Relaxed surfaces of Ti6ON2 (P-31m)

Miller indices refer to the conventional cell with roughly a = 5.2 Å, c = 4.8 Å. A slab's termination, or an adsorbate's site, needn't be the most stable one. Unless it was free, the lattice is the bulk crystal's, which may come from another functional.

A (2-1-11) slab (8 N, 4 O and 24 Ti atoms), relaxed in RPBE:
36
Lattice="7.1098 0 0 1.3304 6.9842 0 0 0 21.9967" pbc="T T F"
O 3.291 2.724 7.432
Ti 0.126 0.105 7.463
N 5.21 0.381 7.477
Ti 5.357 2.43 7.506
Ti 3.389 4.807 7.506
N 1.349 5.046 7.477
Ti 3.17 0.622 7.81
Ti 1.205 2.998 7.81
Ti 6.412 5.306 7.802
Ti 5.362 0.536 9.693
Ti 3.434 2.842 9.697
Ti 1.53 5.167 9.693
N 3.265 0.732 9.855
N 1.33 3.071 9.855
O 6.52 5.395 9.87
Ti 1.158 0.959 9.98
Ti 6.34 3.257 10.045
Ti 4.385 5.619 10.045
Ti 3.459 0.872 11.952
Ti 1.504 3.234 11.952
Ti 6.686 5.532 12.017
O 1.324 1.096 12.126
N 6.514 3.42 12.142
N 4.579 5.759 12.142
Ti 6.314 1.324 12.303
Ti 4.41 3.649 12.3
Ti 2.482 5.955 12.303
Ti 1.432 1.185 14.195
Ti 6.639 3.493 14.187
Ti 4.674 5.869 14.187
N 6.495 1.445 14.519
Ti 4.455 1.684 14.491
Ti 2.487 4.061 14.491
N 2.634 6.11 14.519
Ti 7.718 6.386 14.533
O 4.553 3.767 14.565

A (2-1-11) slab with H added as an adsorbate (1 H, 8 N, 4 O and 24 Ti atoms), relaxed in RPBE with the first 18 atoms held:
37
Lattice="7.1098 0 0 1.3304 6.9842 0 0 0 21.9967" pbc="T T F"
Ti 0.126 0.105 6.213
N 5.21 0.381 6.227
O 3.291 2.724 6.182
N 1.349 5.046 6.227
Ti 5.357 2.43 6.256
Ti 3.389 4.807 6.256
Ti 3.17 0.622 6.56
Ti 1.205 2.998 6.56
Ti 6.412 5.306 6.552
Ti 5.362 0.536 8.443
Ti 3.434 2.842 8.447
Ti 1.53 5.167 8.443
N 3.265 0.732 8.605
N 1.33 3.071 8.605
O 6.52 5.395 8.62
Ti 1.158 0.959 8.73
Ti 6.34 3.257 8.795
Ti 4.385 5.619 8.795
Ti 3.464 0.877 10.699
Ti 1.504 3.235 10.694
Ti 6.691 5.536 10.758
O 1.326 1.094 10.875
N 6.511 3.421 10.889
N 4.577 5.757 10.907
Ti 4.409 3.647 11.049
Ti 6.312 1.322 11.052
Ti 2.48 5.956 11.053
Ti 1.429 1.19 12.935
Ti 6.644 3.496 12.924
Ti 4.691 5.891 12.946
Ti 2.483 4.06 13.241
N 6.516 1.466 13.267
Ti 4.465 1.682 13.264
O 4.545 3.767 13.29
N 2.637 6.108 13.252
Ti 7.71 6.402 13.292
H 5.912 6.873 14.079

A (2-1-11) slab with H added as an adsorbate (1 H, 8 N, 4 O and 24 Ti atoms), relaxed in RPBE with the first 18 atoms held:
37
Lattice="7.1098 0 0 1.3304 6.9842 0 0 0 21.9967" pbc="T T F"
Ti 0.126 0.105 6.213
N 5.21 0.381 6.227
O 3.291 2.724 6.182
N 1.349 5.046 6.227
Ti 5.357 2.43 6.256
Ti 3.389 4.807 6.256
Ti 3.17 0.622 6.56
Ti 1.205 2.998 6.56
Ti 6.412 5.306 6.552
Ti 5.362 0.536 8.443
Ti 3.434 2.842 8.447
Ti 1.53 5.167 8.443
N 3.265 0.732 8.605
N 1.33 3.071 8.605
O 6.52 5.395 8.62
Ti 1.158 0.959 8.73
Ti 6.34 3.257 8.795
Ti 4.385 5.619 8.795
Ti 3.462 0.869 10.702
Ti 1.501 3.238 10.702
Ti 6.685 5.532 10.732
O 1.324 1.095 10.884
N 6.514 3.42 10.902
N 4.579 5.759 10.902
Ti 6.315 1.322 11.05
Ti 4.417 3.655 11.048
Ti 2.48 5.956 11.05
Ti 1.425 1.179 12.951
Ti 6.625 3.526 12.965
Ti 4.703 5.849 12.965
Ti 4.45 1.686 13.226
Ti 2.489 4.056 13.226
N 6.49 1.45 13.267
O 4.503 3.726 13.281
N 2.639 6.104 13.267
Ti 7.71 6.38 13.265
H 6.357 5.26 13.991
